Relaxed structures from a DFT study of these cases:
- tricarbonyl(trimethylenemethane)ruthenium adsorbed on a full inhibitor layer of trimethoxy(propyl)silane (bound by Si(nPr)(OMe)3 → SiC6H15O3* + ½ H2; 1.8 per nm²) on bare Pt(111)
- the reaction Ru(tmm)(CO)3 → Ru(tmm)(CO)2* + CO* (Ru(tmm)(CO)3 = tricarbonyl(trimethylenemethane)ruthenium) at a full inhibitor layer of trimethoxy(propyl)silane (bound by Si(nPr)(OMe)3 → SiC6H15O3* + ½ H2; 1.8 per nm²) on bare Pt(111)
- the reaction Ru(tmm)(CO)3 → C7H5O3Ru* + H* (by C-H scission; Ru(tmm)(CO)3 = tricarbonyl(trimethylenemethane)ruthenium) at a full inhibitor layer of trimethoxy(propyl)silane (bound by Si(nPr)(OMe)3 → SiC6H15O3* + ½ H2; 1.8 per nm²) on bare Pt(111)
- the reaction [C6H15O3Si]* + Ru(tmm)(CO)3 → [C6H15O3Si]Ru(tmm)(CO)2* + CO (Ru(tmm)(CO)3 = tricarbonyl(trimethylenemethane)ruthenium) at a full inhibitor layer of trimethoxy(propyl)silane (bound by Si(nPr)(OMe)3 → SiC6H15O3* + ½ H2; 1.8 per nm²) on bare Pt(111)
- tricarbonyl(trimethylenemethane)ruthenium adsorbed on a full inhibitor layer of trimethoxy(propyl)silane (bound by Si(nPr)(OMe)3 → SiC6H15O3* + ½ H2; 1.8 per nm²), less one molecule per cell, on bare Pt(111)
- the reaction Ru(tmm)(CO)3 → Ru(tmm)(CO)2* + CO* (Ru(tmm)(CO)3 = tricarbonyl(trimethylenemethane)ruthenium) at a full inhibitor layer of trimethoxy(propyl)silane (bound by Si(nPr)(OMe)3 → SiC6H15O3* + ½ H2; 1.8 per nm²), less one molecule per cell, on bare Pt(111)

They can include metastable forms and reference structures, such as a clean host or a free molecule. Learned potentials proposed many of the starting structures, and made any amorphous part.

A slab (C25H51O12Pt100RuSi3), relaxed in r2SCAN+rVV10 with the first 50 atoms held:
192
Lattice="13.878 0 0 -6.939 12.0187 0 0 0 30" pbc="T T F"
Pt 0 1.602 6
Pt 2.776 1.602 6
Pt 5.551 1.602 6
Pt 8.327 1.602 6
Pt 11.102 1.602 6
Pt -1.388 4.006 6
Pt 1.388 4.006 6
Pt 4.163 4.006 6
Pt 6.939 4.006 6
Pt 9.715 4.006 6
Pt -2.776 6.41 6
Pt 0 6.41 6
Pt 2.776 6.41 6
Pt 5.551 6.41 6
Pt 8.327 6.41 6
Pt -4.163 8.814 6
Pt -1.388 8.814 6
Pt 1.388 8.814 6
Pt 4.163 8.814 6
Pt 6.939 8.814 6
Pt -5.551 11.217 6
Pt -2.776 11.217 6
Pt 0 11.217 6
Pt 2.776 11.217 6
Pt 5.551 11.217 6
Pt 1.388 0.801 8.266
Pt 4.163 0.801 8.266
Pt 6.939 0.801 8.266
Pt 9.715 0.801 8.266
Pt 12.49 0.801 8.266
Pt 0 3.205 8.266
Pt 2.776 3.205 8.266
Pt 5.551 3.205 8.266
Pt 8.327 3.205 8.266
Pt 11.102 3.205 8.266
Pt -1.388 5.609 8.266
Pt 1.388 5.609 8.266
Pt 4.163 5.609 8.266
Pt 6.939 5.609 8.266
Pt 9.715 5.609 8.266
Pt -2.776 8.012 8.266
Pt 0 8.012 8.266
Pt 2.776 8.012 8.266
Pt 5.551 8.012 8.266
Pt 8.327 8.012 8.266
Pt -4.163 10.416 8.266
Pt -1.388 10.416 8.266
Pt 1.388 10.416 8.266
Pt 4.163 10.416 8.266
Pt 6.939 10.416 8.266
Pt 2.768 0.019 10.538
Pt 5.551 0.01 10.508
Pt -1.379 2.403 10.487
Pt 1.404 2.382 10.529
Pt 6.927 2.394 10.506
Pt 9.734 2.403 10.492
Pt -2.775 4.828 10.533
Pt 0.009 4.805 10.494
Pt 2.793 4.802 10.503
Pt 5.546 4.8 10.506
Pt 8.326 4.802 10.49
Pt 1.377 7.203 10.497
Pt 4.176 7.229 10.489
Pt 6.959 7.215 10.487
Pt -5.529 9.613 10.498
Pt -2.767 9.619 10.508
Pt -0.009 9.603 10.498
Pt 2.786 9.621 10.508
Pt 5.566 9.635 10.548
Pt 1.414 12.008 10.503
Pt 6.922 11.997 10.543
Pt 4.151 2.391 10.566
Pt -4.134 7.2 10.557
Pt -1.402 7.196 10.561
Pt 4.187 12.005 10.568
Pt -0.006 1.595 12.759
Pt 5.566 1.596 12.816
Pt 8.342 1.606 12.757
Pt 11.111 1.606 12.789
Pt -1.387 3.992 12.76
Pt 1.384 4.026 12.754
Pt 4.178 4.034 12.808
Pt 6.962 4.017 12.777
Pt 9.712 4 12.772
Pt 0.012 6.405 12.803
Pt 2.796 6.42 12.761
Pt 5.569 6.421 12.768
Pt 8.323 6.4 12.778
Pt -4.168 8.819 12.796
Pt -1.375 8.821 12.803
Pt 1.4 8.814 12.763
Pt 4.168 8.793 12.784
Pt 6.957 8.794 12.78
Pt -5.537 11.206 12.785
Pt -2.778 11.212 12.78
Pt 0.001 11.216 12.764
Pt 2.771 11.212 12.824
Pt 2.76 1.612 12.988
Pt -2.792 6.401 13.015
Pt 5.567 11.184 13.033
H 0.479 1.908 15.037
C 2.624 1.656 15.076
C -2.741 6.141 15.088
H 4.425 8.636 15.115
C 5.706 11.196 15.124
H -2.382 5.102 15.162
H 9.034 5.681 15.24
H -4.657 8.229 15.189
H 6.894 9.392 15.205
H 2.6 0.595 15.347
O 5.502 1.591 15.251
H 9.767 3.018 15.34
H 1.348 3.402 15.291
O 4.175 4.013 15.338
O 0.028 6.392 15.338
O 2.757 11.382 15.285
H 6.536 11.899 15.279
H 7.482 1.101 15.416
H 1.754 7.544 15.395
O -1.223 8.738 15.38
H 0.913 10.525 15.371
O 11.229 1.576 15.527
H -2.864 9.991 15.531
C 1.343 2.339 15.574
H 7.146 2.831 15.588
H 5.942 5.069 15.628
H 1.945 5.812 15.744
H 4.442 6.006 15.657
H -1.28 10.748 15.748
C 6.788 1.828 15.842
Si 4.155 2.427 15.752
C 9.793 6.231 15.815
Si -1.362 7.154 15.791
C 6.09 9.869 15.789
Si 4.192 11.984 15.831
C 1.308 6.684 15.905
C 4.902 5.069 15.969
C 4.977 8.867 16.042
C -1.874 9.859 15.972
C 1.788 10.631 16.016
C 10.355 2.529 16.126
C 9.293 7.634 16.111
H 2.171 9.637 16.253
H 5.391 7.927 16.415
H 10.959 3.282 16.639
H 8.299 7.617 16.567
H 9.679 2.061 16.85
H 9.893 5.685 16.767
H -3.912 8.153 16.797
H 4.267 9.237 16.785
H 6.547 10.114 16.758
O -4.793 10.814 16.789
H 6.732 1.712 16.928
H 1.525 11.15 16.941
H 1.216 6.89 16.976
C 1.074 2.21 17.074
H 4.854 4.962 17.055
H -1.956 9.723 17.056
H 0.082 2.608 17.305
H 1.089 1.163 17.385
O 4.263 2.456 17.395
O -1.406 7.198 17.441
O 4.053 11.767 17.459
H 4.613 0.4 17.581
H 1.81 2.753 17.671
H -0.699 5.256 17.751
C -4.933 10.522 17.886
H 6.046 11.936 18.05
C 4.313 1.274 18.173
C -1.342 6.011 18.218
C 11.976 0.207 18.366
H -2.34 5.583 18.357
H 11.95 1.298 18.464
H 3.333 1.069 18.614
H -3.115 8.203 18.942
H 5.037 1.412 18.98
H -0.931 6.262 19.197
H 4.84 11.782 19.343
O 6.094 8.532 19.354
C 7.067 9.12 19.48
H -2.331 10.44 19.593
Ru -5.158 10.056 19.722
C -3.824 8.246 19.76
H 9.519 7.329 19.979
C -5.915 11.728 20.254
C -3.055 10.438 20.399
O 0.593 0.714 20.595
C -3.613 9.187 20.814
H -2.966 11.238 21.124
C -4.67 9.284 21.771
H 8.666 8.386 22.041
H -4.621 10.057 22.528

A slab (C25H51O12Pt100RuSi3), relaxed in r2SCAN+rVV10 with the first 50 atoms held:
192
Lattice="13.878 0 0 -6.939 12.0187 0 0 0 30" pbc="T T F"
Pt 0 1.602 6
Pt 2.776 1.602 6
Pt 5.551 1.602 6
Pt 8.327 1.602 6
Pt 11.102 1.602 6
Pt -1.388 4.006 6
Pt 1.388 4.006 6
Pt 4.163 4.006 6
Pt 6.939 4.006 6
Pt 9.715 4.006 6
Pt -2.776 6.41 6
Pt 0 6.41 6
Pt 2.776 6.41 6
Pt 5.551 6.41 6
Pt 8.327 6.41 6
Pt -4.163 8.814 6
Pt -1.388 8.814 6
Pt 1.388 8.814 6
Pt 4.163 8.814 6
Pt 6.939 8.814 6
Pt -5.551 11.217 6
Pt -2.776 11.217 6
Pt 0 11.217 6
Pt 2.776 11.217 6
Pt 5.551 11.217 6
Pt 1.388 0.801 8.266
Pt 4.163 0.801 8.266
Pt 6.939 0.801 8.266
Pt 9.715 0.801 8.266
Pt 12.49 0.801 8.266
Pt 0 3.205 8.266
Pt 2.776 3.205 8.266
Pt 5.551 3.205 8.266
Pt 8.327 3.205 8.266
Pt 11.102 3.205 8.266
Pt -1.388 5.609 8.266
Pt 1.388 5.609 8.266
Pt 4.163 5.609 8.266
Pt 6.939 5.609 8.266
Pt 9.715 5.609 8.266
Pt -2.776 8.012 8.266
Pt 0 8.012 8.266
Pt 2.776 8.012 8.266
Pt 5.551 8.012 8.266
Pt 8.327 8.012 8.266
Pt -4.163 10.416 8.266
Pt -1.388 10.416 8.266
Pt 1.388 10.416 8.266
Pt 4.163 10.416 8.266
Pt 6.939 10.416 8.266
Pt 2.77 0.023 10.523
Pt -1.356 2.385 10.506
Pt 6.941 2.379 10.487
Pt 9.744 2.407 10.512
Pt -2.753 4.79 10.495
Pt 5.547 4.794 10.5
Pt 8.359 4.803 10.491
Pt -4.153 7.227 10.523
Pt -1.356 7.171 10.5
Pt 1.409 7.162 10.528
Pt 4.128 7.186 10.525
Pt 6.93 7.207 10.475
Pt -2.798 9.582 10.537
Pt -0.014 9.584 10.471
Pt 2.78 9.612 10.495
Pt 5.573 9.625 10.524
Pt -6.919 11.994 10.533
Pt -1.407 12.007 10.496
Pt 1.411 12 10.498
Pt 4.198 11.997 10.547
Pt 1.443 2.424 10.596
Pt 4.171 2.407 10.57
Pt 0.051 4.76 10.555
Pt -5.505 9.59 10.564
Pt 2.796 4.806 10.692
Pt 8.367 1.571 12.744
Pt 6.975 3.996 12.725
Pt 8.29 6.402 12.734
Pt 1.353 8.804 12.731
Pt 4.178 8.795 12.744
Pt -0.001 11.161 12.744
Pt 5.622 1.545 12.796
Pt 11.117 1.527 12.787
Pt 0.042 1.553 12.773
Pt -1.38 3.916 12.809
Pt -2.769 6.417 12.75
Pt 0.009 6.38 12.807
Pt 5.542 6.433 12.756
Pt -1.39 8.785 12.783
Pt 6.944 8.803 12.778
Pt -2.767 11.129 12.76
Pt -5.518 11.162 12.795
Pt 2.767 11.175 12.814
Pt 9.683 3.968 12.908
Pt 4.202 4.057 12.87
Pt 2.838 1.535 12.967
Pt 5.575 11.178 13.004
Pt 1.465 3.971 13.079
Pt 2.722 6.478 13.142
Pt -4.168 8.753 13.176
C -2.782 4.844 14.053
H 8.463 6.383 14.749
H 2.253 8.258 14.9
C 3.088 1.213 15.01
O 4.78 3.851 15.018
H 3.645 0.266 15.052
Ru -0.303 4.668 15.14
C 2.532 7.212 15.109
H -3.198 7.385 15.128
H 5.109 8.561 15.123
C 5.694 11.382 15.08
H 13.324 0.21 15.162
H 7.764 1.173 15.247
O 5.744 1.483 15.177
C 1.488 4.096 15.153
H 5.574 5.729 15.183
H -0.225 7.227 15.211
C -4.074 8.048 15.159
H -1.07 10.991 15.185
O -2.599 5.011 15.253
H 7.22 9.885 15.347
O 2.782 11.241 15.27
H 0.995 1.646 15.417
H 1.061 10.175 15.403
H -5.495 11.968 15.388
H 7.274 2.86 15.503
H 3.562 7.221 15.462
C 8.604 7.179 15.535
H 7.683 7.762 15.53
O 11.029 1.601 15.602
H 9.538 3.016 15.627
C 1.773 0.94 15.727
C 7.017 1.817 15.722
Si 4.387 2.352 15.666
C 5.123 4.973 15.836
C 6.299 10.21 15.844
Si 4.134 11.998 15.838
O 2.373 3.795 15.89
C 0.175 6.558 15.988
C 5.391 9.016 16.081
C -1.343 10.53 16.14
C 1.811 10.579 16.082
C 1.621 6.742 16.196
H -0.931 9.515 16.165
C 10.133 2.437 16.336
H 4.227 5.372 16.311
O -2.754 10.532 16.277
H 5.848 4.664 16.591
Si -3.611 9.173 16.567
H 4.477 9.296 16.61
H 5.898 8.253 16.68
H 2.267 9.767 16.653
H 7.006 1.652 16.803
C -0.46 3.935 16.802
H 6.634 10.602 16.814
H 1.35 11.286 16.773
H 7.921 5.684 16.933
H 9.684 5.867 16.893
C 8.738 6.406 16.851
H -0.394 6.68 16.91
H 9.475 1.848 16.982
H 10.714 3.126 16.95
H -0.907 11.118 16.952
C 1.862 0.929 17.251
O 4.612 2.439 17.27
O -4.977 9.646 17.33
C 2.142 6.621 17.436
O -2.698 8.213 17.542
O 4.032 11.708 17.45
H 2.727 0.353 17.583
H 1.934 1.941 17.648
H 3.2 6.758 17.63
H 0.963 0.471 17.671
H 8.683 7.074 17.712
O -0.505 3.459 17.857
H 12.313 1.197 18.012
H 3.269 3.846 18.03
C 4.095 3.206 18.342
H 1.505 6.404 18.288
C 11.819 0.305 18.408
H -0.866 8.487 18.446
C -1.928 8.664 18.643
C -5.11 9.809 18.726
H 5.646 11.615 18.737
H 4.896 3.828 18.752
H -2.066 9.733 18.839
H 7.716 10.006 18.947
H 3.746 2.527 19.122
H -4.518 10.653 19.094
H 11.219 0.594 19.273
H -4.806 8.904 19.262
H -2.215 8.105 19.537

A slab (C18H45O9Pt100Si3), relaxed in r2SCAN+rVV10 with the first 50 atoms held:
175
Lattice="13.878 0 0 -6.939 12.0187 0 0 0 27.5" pbc="T T F"
Pt 0 1.602 6
Pt 2.776 1.602 6
Pt 5.551 1.602 6
Pt 8.327 1.602 6
Pt 11.102 1.602 6
Pt -1.388 4.006 6
Pt 1.388 4.006 6
Pt 4.163 4.006 6
Pt 6.939 4.006 6
Pt 9.715 4.006 6
Pt -2.776 6.41 6
Pt 0 6.41 6
Pt 2.776 6.41 6
Pt 5.551 6.41 6
Pt 8.327 6.41 6
Pt -4.163 8.814 6
Pt -1.388 8.814 6
Pt 1.388 8.814 6
Pt 4.163 8.814 6
Pt 6.939 8.814 6
Pt -5.551 11.217 6
Pt -2.776 11.217 6
Pt 0 11.217 6
Pt 2.776 11.217 6
Pt 5.551 11.217 6
Pt 1.388 0.801 8.266
Pt 4.163 0.801 8.266
Pt 6.939 0.801 8.266
Pt 9.715 0.801 8.266
Pt 12.49 0.801 8.266
Pt 0 3.205 8.266
Pt 2.776 3.205 8.266
Pt 5.551 3.205 8.266
Pt 8.327 3.205 8.266
Pt 11.102 3.205 8.266
Pt -1.388 5.609 8.266
Pt 1.388 5.609 8.266
Pt 4.163 5.609 8.266
Pt 6.939 5.609 8.266
Pt 9.715 5.609 8.266
Pt -2.776 8.012 8.266
Pt 0 8.012 8.266
Pt 2.776 8.012 8.266
Pt 5.551 8.012 8.266
Pt 8.327 8.012 8.266
Pt -4.163 10.416 8.266
Pt -1.388 10.416 8.266
Pt 1.388 10.416 8.266
Pt 4.163 10.416 8.266
Pt 6.939 10.416 8.266
Pt 2.773 0.015 10.542
Pt 5.548 0.008 10.513
Pt -1.388 2.403 10.498
Pt 1.398 2.38 10.523
Pt 6.929 2.395 10.498
Pt 9.731 2.401 10.502
Pt -2.776 4.823 10.541
Pt 0.005 4.804 10.507
Pt 2.782 4.799 10.499
Pt 5.547 4.799 10.498
Pt 8.323 4.798 10.495
Pt -4.134 7.196 10.546
Pt 1.372 7.199 10.506
Pt 4.175 7.221 10.486
Pt 6.954 7.208 10.491
Pt -5.539 9.609 10.493
Pt -2.775 9.633 10.511
Pt -0.012 9.604 10.498
Pt 2.778 9.615 10.505
Pt 5.557 9.632 10.54
Pt 1.411 12.012 10.505
Pt 6.915 12.001 10.531
Pt 4.144 2.387 10.559
Pt -1.406 7.189 10.557
Pt 4.18 12.008 10.57
Pt -0.013 1.597 12.76
Pt 5.568 1.628 12.803
Pt 8.317 1.607 12.775
Pt 11.094 1.605 12.807
Pt -1.4 3.99 12.777
Pt 1.376 4.013 12.762
Pt 4.181 4.024 12.788
Pt 6.944 4.014 12.788
Pt 9.699 4.005 12.772
Pt -0.014 6.419 12.813
Pt 2.795 6.402 12.754
Pt 5.556 6.402 12.782
Pt 8.317 6.4 12.776
Pt -4.175 8.816 12.776
Pt -1.387 8.819 12.788
Pt 1.382 8.815 12.769
Pt 4.156 8.78 12.776
Pt 6.946 8.786 12.772
Pt -5.564 11.208 12.762
Pt -2.789 11.223 12.808
Pt -0.002 11.216 12.761
Pt 2.76 11.199 12.817
Pt 2.754 1.633 12.982
Pt -2.782 6.412 13.027
Pt 5.557 11.173 12.999
H 1.38 3.499 15
H 8.873 6.763 15.031
C 2.522 1.667 15.058
C -2.937 6.174 15.096
H 4.469 8.635 15.106
C 5.717 11.183 15.083
H 1.672 0.989 15.234
H 10.705 5.103 15.158
H 2.039 6.012 15.244
O 0.023 6.408 15.158
H 6.933 9.396 15.162
H -1.618 9.667 15.208
O -2.77 11.366 15.172
H 6.52 11.92 15.232
O 11.109 1.52 15.325
H 9.548 2.87 15.348
O 2.823 11.159 15.333
O 5.455 1.635 15.518
H 5.413 3.712 15.528
H 8.05 0.298 15.623
C 2.166 3.039 15.635
H 3.022 3.719 15.573
H 0.891 10.56 15.581
C 9.746 6.932 15.686
H 1.584 7.677 15.658
H -3.955 8.011 15.667
Si 4.027 0.88 15.777
C 1.304 6.627 15.77
C 6.135 9.871 15.759
Si 4.195 11.951 15.773
C -2.111 10.335 15.919
C 1.543 11.36 15.939
C 10.356 2.525 16.003
H 6.94 2.951 15.998
C 5.032 8.857 16.027
C 5.854 2.88 16.087
Si -1.362 6.359 16.065
H 11.028 3.357 16.218
H 5.449 7.912 16.381
H -2.85 9.766 16.482
H -1.37 10.761 16.6
H 6.612 10.132 16.717
H 1.277 6.34 16.823
H 4.318 9.224 16.77
H 9.934 2.138 16.937
O -1.491 7.703 16.994
H 1.634 11.323 17.028
H 0.799 2.265 17.127
H 5.564 2.931 17.14
C 1.625 2.981 17.063
O -1.055 5.08 17.057
H 9.18 5.391 17.106
C 9.359 6.471 17.09
H -4.688 11.51 17.322
O 3.941 0.73 17.415
H 1.232 3.955 17.357
H 8.436 6.962 17.409
O 4.155 11.92 17.42
H 0.193 8.814 17.468
H 2.398 2.681 17.772
H -3.745 6.703 17.825
C -0.568 8.192 17.948
H 13.087 0.095 17.998
H 12.163 1.611 17.958
C -3.997 11.963 18.044
C 12.104 0.54 18.185
H 11.286 4.346 18.246
C -1.616 4.834 18.33
H -0.064 7.382 18.487
H -3.52 11.161 18.612
H 2.362 0.566 18.73
H -1.113 8.803 18.671
H -0.94 4.173 18.876
H -1.748 5.756 18.905
H 11.861 0.416 19.241

A slab (C25H51O12Pt100RuSi3), relaxed in r2SCAN+rVV10 with the first 50 atoms held:
192
Lattice="13.878 0 0 -6.939 12.0187 0 0 0 30" pbc="T T F"
Pt 0 1.602 6
Pt 2.776 1.602 6
Pt 5.551 1.602 6
Pt 8.327 1.602 6
Pt 11.102 1.602 6
Pt -1.388 4.006 6
Pt 1.388 4.006 6
Pt 4.163 4.006 6
Pt 6.939 4.006 6
Pt 9.715 4.006 6
Pt -2.776 6.41 6
Pt 0 6.41 6
Pt 2.776 6.41 6
Pt 5.551 6.41 6
Pt 8.327 6.41 6
Pt -4.163 8.814 6
Pt -1.388 8.814 6
Pt 1.388 8.814 6
Pt 4.163 8.814 6
Pt 6.939 8.814 6
Pt -5.551 11.217 6
Pt -2.776 11.217 6
Pt 0 11.217 6
Pt 2.776 11.217 6
Pt 5.551 11.217 6
Pt 1.388 0.801 8.266
Pt 4.163 0.801 8.266
Pt 6.939 0.801 8.266
Pt 9.715 0.801 8.266
Pt 12.49 0.801 8.266
Pt 0 3.205 8.266
Pt 2.776 3.205 8.266
Pt 5.551 3.205 8.266
Pt 8.327 3.205 8.266
Pt 11.102 3.205 8.266
Pt -1.388 5.609 8.266
Pt 1.388 5.609 8.266
Pt 4.163 5.609 8.266
Pt 6.939 5.609 8.266
Pt 9.715 5.609 8.266
Pt -2.776 8.012 8.266
Pt 0 8.012 8.266
Pt 2.776 8.012 8.266
Pt 5.551 8.012 8.266
Pt 8.327 8.012 8.266
Pt -4.163 10.416 8.266
Pt -1.388 10.416 8.266
Pt 1.388 10.416 8.266
Pt 4.163 10.416 8.266
Pt 6.939 10.416 8.266
Pt 2.77 0.023 10.527
Pt 5.564 0.025 10.507
Pt 8.349 0.014 10.518
Pt -1.389 2.408 10.493
Pt 1.412 2.383 10.533
Pt 9.72 2.407 10.515
Pt -2.785 4.83 10.537
Pt 0.019 4.806 10.495
Pt 2.797 4.795 10.496
Pt 5.548 4.781 10.528
Pt 8.294 4.785 10.537
Pt 1.373 7.208 10.498
Pt 4.168 7.221 10.466
Pt 6.964 7.203 10.488
Pt -5.524 9.609 10.492
Pt -2.764 9.621 10.493
Pt -0.01 9.623 10.5
Pt 2.773 9.623 10.498
Pt 5.564 9.63 10.534
Pt 6.92 12.003 10.531
Pt 4.14 2.377 10.578
Pt 6.922 2.424 10.564
Pt -4.13 7.189 10.553
Pt -1.395 7.188 10.559
Pt 4.183 12.009 10.564
Pt 0.005 1.609 12.743
Pt 5.53 6.438 12.725
Pt -2.791 11.217 12.746
Pt 5.511 1.642 12.844
Pt 8.357 1.634 12.818
Pt 11.101 1.617 12.791
Pt -1.369 4.026 12.755
Pt 1.391 4.02 12.768
Pt 4.147 4.019 12.807
Pt 9.734 4.044 12.774
Pt 0.011 6.425 12.816
Pt 2.787 6.405 12.752
Pt 8.366 6.423 12.783
Pt -4.152 8.832 12.788
Pt -1.375 8.827 12.792
Pt 1.39 8.807 12.772
Pt 4.159 8.785 12.762
Pt 6.965 8.788 12.763
Pt -5.536 11.215 12.761
Pt -0.002 11.176 12.789
Pt 2.792 11.178 12.808
Pt 6.933 4.046 13.012
Pt 5.589 11.172 12.986
Pt 2.767 1.613 13.099
Pt -2.741 6.46 13.072
H 6.953 0.77 13.638
H 0.373 1.937 14.932
C 6.869 4.643 14.871
H 6.356 5.601 15.001
O 11.077 1.517 15.128
C -2.653 6.311 15.147
H 4.469 8.625 15.121
H 6.921 9.322 15.087
C 5.789 11.163 15.078
H 2.195 0.319 15.219
C 2.439 1.399 15.16
H -2.568 5.218 15.224
H 2.264 6.099 15.222
H -4.251 8.711 15.154
H 6.626 11.857 15.214
O 0.223 6.252 15.281
H -2.787 10.763 15.256
O 2.951 11.145 15.256
H 3.436 4.141 15.375
H 9.087 6.245 15.399
H -1.03 10.654 15.354
H 7.649 2.029 15.509
H -1.625 3.167 15.498
H 10.492 3.43 15.51
H 1.326 3.229 15.598
H 1.224 10.138 15.646
C 1.188 2.143 15.656
H 1.667 7.686 15.739
C 6.174 9.828 15.726
Si 4.279 11.998 15.722
O 5.17 0.502 15.769
C 11.29 2.748 15.809
C 1.501 6.607 15.82
C -1.905 11.104 15.819
H 1.089 11.905 15.796
C 9.948 6.698 15.905
C 7.414 4.121 16.023
C 5.047 8.852 16.03
C 1.731 11.042 15.99
Si -1.127 6.826 16.057
C -4.192 8.179 16.12
Si 3.946 1.459 16.246
C 7.865 2.759 16.288
C 3.936 4.131 16.349
H 4.617 4.978 16.394
H 5.45 7.907 16.405
O -0.93 8.41 16.402
O 4.712 2.926 16.474
H 8.731 8.328 16.631
H 8.863 2.646 16.702
H -3.402 8.655 16.705
H 6.718 10.055 16.657
H 4.345 9.242 16.773
H 11.268 2.586 16.887
H 10.007 6.21 16.89
H 1.572 6.291 16.867
H -1.984 10.761 16.852
C 0.684 1.732 17.041
H -0.176 4.372 17.048
H 0.645 0.643 17.13
H 1.941 10.976 17.061
H -0.329 2.103 17.202
H 3.204 4.195 17.162
O 11.145 0.241 17.334
C 7.268 4.853 17.287
H 6.642 5.745 17.265
H -4.367 11.227 17.469
O -1.138 6.147 17.556
H -0.113 9.876 17.565
C -0.44 8.845 17.667
O 3.508 1.057 17.782
H 1.319 2.108 17.844
H 8.199 5.048 17.819
C -0.726 4.834 17.873
Ru 6.467 2.924 17.975
H 0.4 8.236 18.009
H -1.593 4.212 18.112
C 6.234 1.039 18.344
H 5.566 10.988 18.267
C -3.963 11.857 18.269
H -1.228 8.796 18.424
C 4.601 11.473 18.44
H 3.856 10.702 18.659
O -0.654 11.978 18.725
H -0.076 4.866 18.752
H -3.182 11.298 18.792
H 2.172 0.062 18.974
C 7.91 2.959 19.099
H 11.628 0.111 19.306
C 5.22 3.566 19.318
O 8.835 2.994 19.778
O 4.54 3.969 20.144
